Relaxed surfaces of MnNaW2O8 (P-1)

Miller indices refer to the conventional cell with roughly a = 7.5 Å, b = 7.8 Å, c = 5.0 Å, alpha = 91.4°, beta = 89.9°, gamma = 100.9°. A slab's termination, or an adsorbate's site, needn't be the most stable one. Unless it was free, the lattice is the bulk crystal's, which may come from another functional.

A (1-10) slab with OH added as an adsorbate (1 H, 4 Mn, 4 Na, 33 O and 8 W atoms, net moment 1 μB), relaxed in r2SCAN with the first 16 atoms held:
50
Lattice="4.9531 0 0 0.398 9.625 0 0 0 25.3856" pbc="T T F"
O 0.801 3.901 6.095
O 2.115 6.697 6.224
O 2.329 1.61 6.502
O 0.603 9.006 6.52
Na 3.979 5.349 6.564
Mn 3.751 0.507 7.006
W 1.388 2.908 7.374
W 1.522 7.737 7.467
O 4.765 1.858 7.752
O 3.124 8.814 7.791
O 2.882 3.876 7.964
O 4.987 6.782 8.083
O 0.406 3.886 8.909
O 2.513 6.889 9.045
O 0.612 8.889 9.229
O 2.272 1.858 9.269
W 3.844 2.997 9.532
W 4.041 7.846 9.587
Na 1.416 5.385 10.283
Mn 1.307 0.65 10.446
O 4.734 1.764 10.548
O 3.199 9.147 10.538
O 3.306 4.169 10.709
O 4.595 6.719 10.862
O 1.028 9.171 12.015
O 2.001 2.135 12.199
O 2.4 6.721 12.312
O 0.573 4.53 12.357
Mn 3.955 5.62 12.401
Na 3.855 0.9 12.719
W 1.528 7.99 13.262
W 1.504 3.329 13.377
O 3.092 4.439 13.589
O 4.941 7.017 13.612
O 3.042 8.941 13.868
O 4.963 2.432 14.041
O 0.582 9.082 14.815
O 2.496 2.475 14.933
O 2.386 6.984 15.07
O 0.621 4.555 15.153
W 4.058 8.14 15.41
W 3.999 3.469 15.51
Na 1.28 0.968 16.24
Mn 1.562 5.871 16.215
O 4.928 6.848 16.348
O 2.997 4.718 16.376
O 3.456 9.187 16.635
O 4.571 2.488 16.805
O 2.021 6.58 17.779
H 2.917 6.302 18.017

A (1-10) slab with O added as an adsorbate (4 Mn, 4 Na, 33 O and 8 W atoms), relaxed in r2SCAN with the first 16 atoms held:
49
Lattice="4.9531 0 0 0.398 9.625 0 0 0 25.3856" pbc="T T F"
O 0.801 3.901 6.095
O 2.115 6.697 6.224
O 2.329 1.61 6.502
O 0.603 9.006 6.52
Na 3.979 5.349 6.564
Mn 3.751 0.507 7.006
W 1.388 2.908 7.374
W 1.522 7.737 7.467
O 4.765 1.858 7.752
O 3.124 8.814 7.791
O 2.882 3.876 7.964
O 4.987 6.782 8.083
O 0.406 3.886 8.909
O 2.513 6.889 9.045
O 0.612 8.889 9.229
O 2.272 1.858 9.269
W 3.841 3.002 9.529
W 4.046 7.836 9.592
Na 1.406 5.392 10.309
Mn 1.314 0.647 10.428
O 4.731 1.759 10.53
O 3.213 9.154 10.53
O 3.295 4.159 10.719
O 4.582 6.722 10.885
O 1.077 9.186 12.002
O 1.952 2.106 12.193
O 2.412 6.741 12.337
O 0.515 4.509 12.374
Mn 3.912 5.614 12.449
Na 3.855 0.895 12.592
W 1.59 8.066 13.299
W 1.412 3.27 13.379
O 2.989 4.403 13.615
O 4.977 7.054 13.679
O 3.154 9.012 13.853
O 4.859 2.373 14.017
O 0.719 9.104 14.756
O 2.386 2.413 14.963
O 2.535 7 14.98
O 0.501 4.43 15.117
W 4.124 8.133 15.366
W 3.885 3.388 15.533
Mn 1.533 5.764 15.88
Na 1.208 0.923 16.311
O 5.048 6.885 16.288
O 2.95 4.696 16.4
O 4.105 9.575 16.638
O 4.514 2.48 16.849
O 2.958 8.685 16.807

A (1-10) slab with O added as an adsorbate (4 Mn, 4 Na, 33 O and 8 W atoms, net moment 2 μB), relaxed in r2SCAN with the first 16 atoms held:
49
Lattice="4.9531 0 0 0.398 9.625 0 0 0 25.3856" pbc="T T F"
O 0.801 3.901 6.095
O 2.115 6.697 6.224
O 2.329 1.61 6.502
O 0.603 9.006 6.52
Na 3.979 5.349 6.564
Mn 3.751 0.507 7.006
W 1.388 2.908 7.374
W 1.522 7.737 7.467
O 4.765 1.858 7.752
O 3.124 8.814 7.791
O 2.882 3.876 7.964
O 4.987 6.782 8.083
O 0.406 3.886 8.909
O 2.513 6.889 9.045
O 0.612 8.889 9.229
O 2.272 1.858 9.269
W 3.844 2.997 9.532
W 4.041 7.844 9.588
Na 1.417 5.387 10.292
Mn 1.305 0.645 10.438
O 4.735 1.764 10.547
O 3.197 9.145 10.537
O 3.31 4.169 10.712
O 4.589 6.717 10.862
O 1.019 9.164 12.004
O 2.011 2.119 12.179
O 0.585 4.535 12.388
Mn 3.96 5.631 12.425
O 2.41 6.726 12.383
Na 3.867 0.896 12.744
W 1.505 8.02 13.286
W 1.535 3.313 13.36
O 3.101 4.41 13.579
O 4.928 7.021 13.604
O 3.021 8.961 13.883
O 4.986 2.454 14.049
O 0.562 9.11 14.79
O 2.495 2.426 14.928
O 2.35 7.031 15.208
O 0.676 4.507 15.263
W 4.029 8.165 15.425
W 3.984 3.395 15.54
Mn 1.508 5.792 16.203
Na 1.275 0.943 16.331
O 3.064 4.719 16.284
O 4.917 6.867 16.266
O 3.476 9.202 16.686
O 4.522 2.416 16.848
O 1.525 5.819 17.776

A (1-10) slab with O2H added as an adsorbate (1 H, 4 Mn, 4 Na, 34 O and 8 W atoms, net moment 1 μB), relaxed in r2SCAN with the first 16 atoms held:
51
Lattice="4.9531 0 0 0.398 9.625 0 0 0 25.3856" pbc="T T F"
O 0.801 3.901 6.095
O 2.115 6.697 6.224
O 2.329 1.61 6.502
O 0.603 9.006 6.52
Na 3.979 5.349 6.564
Mn 3.751 0.507 7.006
W 1.388 2.908 7.374
W 1.522 7.737 7.467
O 4.765 1.858 7.752
O 3.124 8.814 7.791
O 2.882 3.876 7.964
O 4.987 6.782 8.083
O 0.406 3.886 8.909
O 2.513 6.889 9.045
O 0.612 8.889 9.229
O 2.272 1.858 9.269
W 3.841 2.995 9.526
W 4.042 7.844 9.589
Na 1.407 5.385 10.275
Mn 1.311 0.652 10.463
O 4.729 1.754 10.533
O 3.202 9.148 10.54
O 3.299 4.169 10.702
O 4.588 6.724 10.874
O 1.045 9.152 12.051
O 1.972 2.116 12.164
O 0.563 4.525 12.317
O 2.402 6.734 12.318
Mn 3.939 5.581 12.388
Na 3.855 0.926 12.583
W 1.538 7.962 13.301
W 1.448 3.293 13.36
O 3.066 4.426 13.565
O 4.938 7.042 13.666
O 3.053 9.096 13.832
O 4.915 2.377 13.969
O 2.441 2.499 14.92
O 0.593 9.127 14.851
O 0.56 4.501 15.031
O 2.423 7.085 15.02
W 3.972 8.304 15.299
W 3.968 3.485 15.482
Mn 1.532 5.802 16.212
Na 1.27 1.052 16.252
O 3.081 4.76 16.408
O 4.901 6.948 16.43
O 3.387 9.221 16.631
O 4.553 2.463 16.743
H 4.58 6.713 17.344
O 1.127 5.3 18.045
O 5.066 5.797 18.643

A (1-10) slab with O2H added as an adsorbate (1 H, 4 Mn, 4 Na, 34 O and 8 W atoms, net moment 1 μB), relaxed in r2SCAN with the first 16 atoms held:
51
Lattice="4.9531 0 0 0.398 9.625 0 0 0 25.3856" pbc="T T F"
O 0.801 3.901 6.095
O 2.115 6.697 6.224
O 2.329 1.61 6.502
O 0.603 9.006 6.52
Na 3.979 5.349 6.564
Mn 3.751 0.507 7.006
W 1.388 2.908 7.374
W 1.522 7.737 7.467
O 4.765 1.858 7.752
O 3.124 8.814 7.791
O 2.882 3.876 7.964
O 4.987 6.782 8.083
O 0.406 3.886 8.909
O 2.513 6.889 9.045
O 0.612 8.889 9.229
O 2.272 1.858 9.269
W 3.843 2.997 9.532
W 4.041 7.848 9.585
Na 1.415 5.393 10.278
Mn 1.308 0.643 10.447
O 4.734 1.764 10.548
O 3.204 9.151 10.534
O 3.301 4.165 10.714
O 4.59 6.72 10.86
O 1.046 9.168 12.011
O 1.999 2.136 12.222
O 0.566 4.538 12.345
O 2.409 6.734 12.343
Mn 3.95 5.649 12.413
Na 3.883 0.905 12.704
W 1.536 8.017 13.299
W 1.495 3.355 13.365
O 3.075 4.439 13.6
O 4.939 7.021 13.613
O 3.044 9.014 13.854
O 4.948 2.467 14.061
O 0.555 9.103 14.783
O 2.461 2.496 14.98
O 0.617 4.557 15.125
O 2.398 7.029 15.083
W 4.012 8.145 15.393
W 3.957 3.461 15.524
Na 1.231 0.955 16.237
Mn 1.459 5.777 16.201
O 4.978 6.921 16.348
O 3.031 4.784 16.388
O 3.424 9.185 16.638
O 4.52 2.497 16.831
O 1.018 5.267 17.915
H 2.55 4.241 18.179
O 1.627 4.176 18.503

A (1-10) slab with O2H added as an adsorbate (1 H, 4 Mn, 4 Na, 34 O and 8 W atoms, net moment 1 μB), relaxed in r2SCAN with the first 16 atoms held:
51
Lattice="4.9531 0 0 0.398 9.625 0 0 0 25.3856" pbc="T T F"
O 0.801 3.901 6.095
O 2.115 6.697 6.224
O 2.329 1.61 6.502
O 0.603 9.006 6.52
Na 3.979 5.349 6.564
Mn 3.751 0.507 7.006
W 1.388 2.908 7.374
W 1.522 7.737 7.467
O 4.765 1.858 7.752
O 3.124 8.814 7.791
O 2.882 3.876 7.964
O 4.987 6.782 8.083
O 0.406 3.886 8.909
O 2.513 6.889 9.045
O 0.612 8.889 9.229
O 2.272 1.858 9.269
W 3.844 2.996 9.533
W 4.04 7.851 9.585
Na 1.414 5.393 10.268
Mn 1.308 0.649 10.455
O 3.201 9.149 10.536
O 4.736 1.769 10.554
O 3.302 4.171 10.707
O 4.592 6.724 10.861
O 1.037 9.168 12.017
O 2.018 2.139 12.199
O 0.579 4.542 12.333
O 2.403 6.738 12.34
Mn 3.953 5.648 12.395
Na 3.884 0.906 12.742
W 1.52 3.359 13.345
W 1.519 8.005 13.298
O 3.101 4.446 13.579
O 4.923 7.024 13.62
O 3.014 9.013 13.876
O 4.989 2.476 14.049
O 0.522 9.109 14.787
O 2.506 2.496 14.945
O 0.652 4.582 15.119
O 2.375 7.018 15.09
W 3.993 8.141 15.4
W 3.984 3.478 15.519
Na 1.258 0.981 16.14
Mn 1.474 5.765 16.232
O 3.053 4.782 16.346
O 4.961 6.916 16.348
O 3.398 9.161 16.662
O 4.582 2.512 16.811
O 0.99 5.086 17.87
O 1.72 6.268 18.21
H 0.997 6.913 18.342

A (1-10) slab (4 Mn, 4 Na, 32 O and 8 W atoms), relaxed in r2SCAN with the first 16 atoms held:
48
Lattice="4.9531 0 0 0.398 9.625 0 0 0 25.3856" pbc="T T F"
O 0.801 3.901 6.095
O 2.115 6.697 6.224
O 2.329 1.61 6.502
O 0.603 9.006 6.52
Na 3.979 5.349 6.564
Mn 3.751 0.507 7.006
W 1.388 2.908 7.374
W 1.522 7.737 7.467
O 4.765 1.858 7.752
O 3.124 8.814 7.791
O 2.882 3.876 7.964
O 4.987 6.782 8.083
O 0.406 3.886 8.909
O 2.513 6.889 9.045
O 0.612 8.889 9.229
O 2.272 1.858 9.269
W 3.841 3.002 9.53
W 4.045 7.835 9.593
Na 1.414 5.389 10.308
Mn 1.306 0.641 10.422
O 4.731 1.757 10.531
O 3.205 9.148 10.533
O 3.299 4.16 10.718
O 4.589 6.721 10.878
O 1.061 9.173 12.019
O 1.953 2.11 12.177
O 0.521 4.513 12.365
O 2.445 6.746 12.364
Mn 3.947 5.629 12.475
Na 3.838 0.88 12.588
W 1.605 8.06 13.304
W 1.411 3.267 13.366
O 2.981 4.412 13.626
O 5.037 7.006 13.667
O 3.136 9.006 13.851
O 4.846 2.384 13.986
O 0.662 9.113 14.813
O 2.37 2.395 14.932
O 0.486 4.413 15.143
O 2.526 7.082 15.106
W 4.128 8.158 15.43
W 3.864 3.364 15.521
Mn 1.5 5.764 15.891
Na 1.272 0.921 16.333
O 2.923 4.661 16.393
O 5.046 6.89 16.378
O 3.535 9.199 16.672
O 4.452 2.371 16.8
